Relaxed surfaces of Tb8CrTe13Cl (Cmc21)

Miller indices refer to the conventional cell with roughly a = 4.2 Å, b = 26.3 Å, c = 23.6 Å. A slab's termination, or an adsorbate's site, needn't be the most stable one. Unless it was free, the lattice is the bulk crystal's, which may come from another functional.

A (001) slab (2 Cl, 2 Cr, 16 Tb and 26 Te atoms, net moment 6 μB), relaxed in RPBE with the first 32 atoms held:
46
Lattice="4.2392 0 0 2.1196 13.4642 0 0 0 37.8027" pbc="T T F"
Te 4.239 4.716 11.055
Te 2.12 11.793 11.188
Te 2.12 8.012 11.266
Tb 4.239 1.384 12.547
Cr 2.12 5.615 12.614
Tb 4.239 9.925 12.753
Te 2.12 3.29 14.048
Te 4.239 12.953 14.118
Te 4.239 6.501 14.185
Te 2.12 9.942 15.12
Tb 4.239 3.968 16.433
Tb 2.12 12.962 16.543
Tb 4.239 8.238 16.761
Te 2.12 1.762 17.448
Te 2.12 6.056 17.591
Te 4.239 11.125 18.058
Cl 4.239 0.022 19.744
Te 4.239 3.867 19.841
Te 4.239 8.182 19.957
Tb 2.12 10.553 20.479
Tb 2.12 1.604 20.768
Tb 2.12 6.049 20.963
Te 4.239 12.107 22.257
Te 2.12 8.748 23.109
Te 4.239 1.671 23.242
Te 4.239 5.453 23.32
Tb 2.12 12.08 24.602
Cr 4.239 7.849 24.668
Tb 2.12 3.539 24.807
Te 4.239 10.174 26.102
Te 2.12 0.511 26.173
Te 2.12 6.963 26.24
Cl 2.12 13.141 7.415
Te 2.12 5.166 7.528
Te 2.12 9.441 7.744
Tb 4.239 3.14 8.604
Tb 4.239 11.733 8.744
Tb 4.239 7.314 8.947
Te 2.12 1.341 10.067
Te 4.239 3.549 27.128
Tb 2.12 9.508 28.47
Tb 4.239 0.616 28.706
Tb 2.12 5.17 28.806
Te 4.239 11.632 29.616
Te 4.239 7.319 29.744
Te 2.119 2.349 30.206

A (001) slab (2 Cl, 2 Cr, 16 Tb and 26 Te atoms, net moment 5.9 μB), relaxed in RPBE with the first 38 atoms held:
46
Lattice="4.2392 0 0 2.1196 13.4642 0 0 0 37.8027" pbc="T T F"
Te 2.119 2.349 6.346
Te 4.239 7.319 6.809
Te 4.239 11.632 6.937
Tb 2.12 5.17 7.746
Tb 4.239 0.616 7.847
Tb 2.12 9.508 8.082
Te 4.239 3.549 9.425
Te 2.12 6.963 10.313
Te 2.12 0.511 10.38
Te 4.239 10.174 10.45
Tb 2.12 3.539 11.745
Cr 4.239 7.849 11.884
Tb 2.12 12.08 11.951
Te 4.239 5.453 13.232
Te 4.239 1.671 13.31
Te 2.12 8.748 13.444
Te 4.239 12.107 14.296
Tb 2.12 6.049 15.589
Tb 2.12 1.604 15.785
Tb 2.12 10.553 16.074
Te 4.239 8.182 16.595
Te 4.239 3.867 16.712
Cl 4.239 0.022 16.808
Te 4.239 11.125 18.494
Te 2.12 6.056 18.961
Te 2.12 1.762 19.105
Tb 4.239 8.238 19.792
Tb 2.12 12.962 20.01
Tb 4.239 3.968 20.12
Te 2.12 9.942 21.432
Te 4.239 6.501 22.368
Te 4.239 12.953 22.434
Te 2.12 3.29 22.505
Tb 4.239 9.925 23.8
Cr 2.12 5.615 23.939
Tb 4.239 1.384 24.005
Te 2.12 8.012 25.287
Te 2.12 11.793 25.365
Te 4.239 4.788 25.461
Te 2.12 1.368 26.475
Tb 4.239 7.349 27.609
Tb 4.239 11.753 27.807
Tb 4.239 3.188 27.903
Te 2.12 9.467 28.813
Te 2.12 5.197 29
Cl 2.12 13.163 29.129

A (001) slab with N added as an adsorbate (4 Cl, 4 Cr, 1 N, 32 Tb and 52 Te atoms, net moment 11.8 μB), relaxed in RPBE with the first 76 atoms held:
93
Lattice="8.4785 0 0 2.1196 13.4642 0 0 0 37.8027" pbc="T T F"
Te 2.119 2.349 6.346
Te 6.359 2.349 6.346
Te 4.239 7.319 6.809
Te 8.478 7.319 6.809
Te 4.239 11.632 6.937
Te 8.478 11.632 6.937
Tb 2.12 5.17 7.746
Tb 6.359 5.17 7.746
Tb 4.239 0.616 7.847
Tb 8.478 0.616 7.847
Tb 2.12 9.508 8.082
Tb 6.359 9.508 8.082
Te 4.239 3.549 9.425
Te 8.478 3.549 9.425
Te 2.12 6.963 10.313
Te 6.359 6.963 10.313
Te 2.12 0.511 10.38
Te 6.359 0.511 10.38
Te 4.239 10.174 10.45
Te 8.478 10.174 10.45
Tb 2.12 3.539 11.745
Tb 6.359 3.539 11.745
Cr 4.239 7.849 11.884
Cr 8.478 7.849 11.884
Tb 2.12 12.08 11.951
Tb 6.359 12.08 11.951
Te 4.239 5.453 13.232
Te 8.478 5.453 13.232
Te 4.239 1.671 13.31
Te 8.478 1.671 13.31
Te 2.12 8.748 13.444
Te 6.359 8.748 13.444
Te 4.239 12.107 14.296
Te 8.478 12.107 14.296
Tb 2.12 6.049 15.589
Tb 6.359 6.049 15.589
Tb 2.12 1.604 15.785
Tb 6.359 1.604 15.785
Tb 2.12 10.553 16.074
Tb 6.359 10.553 16.074
Te 4.239 8.182 16.595
Te 8.478 8.182 16.595
Te 4.239 3.867 16.712
Te 8.478 3.867 16.712
Cl 4.239 0.022 16.808
Cl 8.478 0.022 16.808
Te 4.239 11.125 18.494
Te 8.478 11.125 18.494
Te 2.12 6.056 18.961
Te 6.359 6.056 18.961
Te 2.12 1.762 19.105
Te 6.359 1.762 19.105
Tb 4.239 8.238 19.792
Tb 8.478 8.238 19.792
Tb 2.12 12.962 20.01
Tb 6.359 12.962 20.01
Tb 4.239 3.968 20.12
Tb 8.478 3.968 20.12
Te 2.12 9.942 21.432
Te 6.359 9.942 21.432
Te 4.239 6.501 22.368
Te 8.478 6.501 22.368
Te 4.239 12.953 22.434
Te 8.478 12.953 22.434
Te 2.12 3.29 22.505
Te 6.359 3.29 22.505
Tb 4.239 9.925 23.8
Tb 8.478 9.925 23.8
Cr 2.12 5.615 23.939
Cr 6.359 5.615 23.939
Tb 4.239 1.384 24.005
Tb 8.478 1.384 24.005
Te 2.12 8.012 25.287
Te 6.359 8.012 25.287
Te 2.12 11.793 25.365
Te 6.359 11.793 25.365
Te 4.278 4.826 25.526
Te 8.44 4.821 25.528
Te 6.356 1.288 26.335
Te 2.123 1.369 26.388
Tb 4.2 7.435 27.629
Tb 8.52 7.431 27.631
Tb 8.478 11.838 27.807
Tb 4.238 11.892 27.786
Tb 4.421 3.173 28.041
Tb 8.298 3.155 28.043
N 6.362 3.766 28.798
Te 2.125 9.597 28.812
Te 6.359 9.558 28.831
Te 2.117 5.227 28.973
Cl 2.105 13.317 29.09
Cl 6.372 13.288 29.097
Te 6.359 5.832 29.295

A (001) slab (4 Cl, 4 Cr, 32 Tb and 52 Te atoms, net moment 11.9 μB), relaxed in RPBE with the first 76 atoms held:
92
Lattice="8.4785 0 0 2.1196 13.4642 0 0 0 37.8027" pbc="T T F"
Te 2.119 2.349 6.346
Te 6.359 2.349 6.346
Te 4.239 7.319 6.809
Te 8.478 7.319 6.809
Te 4.239 11.632 6.937
Te 8.478 11.632 6.937
Tb 2.12 5.17 7.746
Tb 6.359 5.17 7.746
Tb 4.239 0.616 7.847
Tb 8.478 0.616 7.847
Tb 2.12 9.508 8.082
Tb 6.359 9.508 8.082
Te 4.239 3.549 9.425
Te 8.478 3.549 9.425
Te 2.12 6.963 10.313
Te 6.359 6.963 10.313
Te 2.12 0.511 10.38
Te 6.359 0.511 10.38
Te 4.239 10.174 10.45
Te 8.478 10.174 10.45
Tb 2.12 3.539 11.745
Tb 6.359 3.539 11.745
Cr 4.239 7.849 11.884
Cr 8.478 7.849 11.884
Tb 2.12 12.08 11.951
Tb 6.359 12.08 11.951
Te 4.239 5.453 13.232
Te 8.478 5.453 13.232
Te 4.239 1.671 13.31
Te 8.478 1.671 13.31
Te 2.12 8.748 13.444
Te 6.359 8.748 13.444
Te 4.239 12.107 14.296
Te 8.478 12.107 14.296
Tb 2.12 6.049 15.589
Tb 6.359 6.049 15.589
Tb 2.12 1.604 15.785
Tb 6.359 1.604 15.785
Tb 2.12 10.553 16.074
Tb 6.359 10.553 16.074
Te 4.239 8.182 16.595
Te 8.478 8.182 16.595
Te 4.239 3.867 16.712
Te 8.478 3.867 16.712
Cl 4.239 0.022 16.808
Cl 8.478 0.022 16.808
Te 4.239 11.125 18.494
Te 8.478 11.125 18.494
Te 2.12 6.056 18.961
Te 6.359 6.056 18.961
Te 2.12 1.762 19.105
Te 6.359 1.762 19.105
Tb 4.239 8.238 19.792
Tb 8.478 8.238 19.792
Tb 2.12 12.962 20.01
Tb 6.359 12.962 20.01
Tb 4.239 3.968 20.12
Tb 8.478 3.968 20.12
Te 2.12 9.942 21.432
Te 6.359 9.942 21.432
Te 4.239 6.501 22.368
Te 8.478 6.501 22.368
Te 4.239 12.953 22.434
Te 8.478 12.953 22.434
Te 2.12 3.29 22.505
Te 6.359 3.29 22.505
Tb 4.239 9.925 23.8
Tb 8.478 9.925 23.8
Cr 2.12 5.615 23.939
Cr 6.359 5.615 23.939
Tb 4.239 1.384 24.005
Tb 8.478 1.384 24.005
Te 2.12 8.012 25.287
Te 6.359 8.012 25.287
Te 2.12 11.793 25.365
Te 6.359 11.793 25.365
Te 4.238 4.8 25.463
Te 8.479 4.8 25.463
Te 2.12 1.375 26.474
Te 6.358 1.375 26.474
Tb 4.238 7.347 27.619
Tb 8.48 7.347 27.618
Tb 8.479 11.749 27.808
Tb 4.24 11.751 27.808
Tb 4.24 3.198 27.902
Tb 8.477 3.197 27.901
Te 2.12 9.467 28.811
Te 6.359 9.464 28.812
Te 2.119 5.204 29.005
Te 6.359 5.205 29.006
Cl 6.359 13.147 29.13
Cl 2.12 13.152 29.128
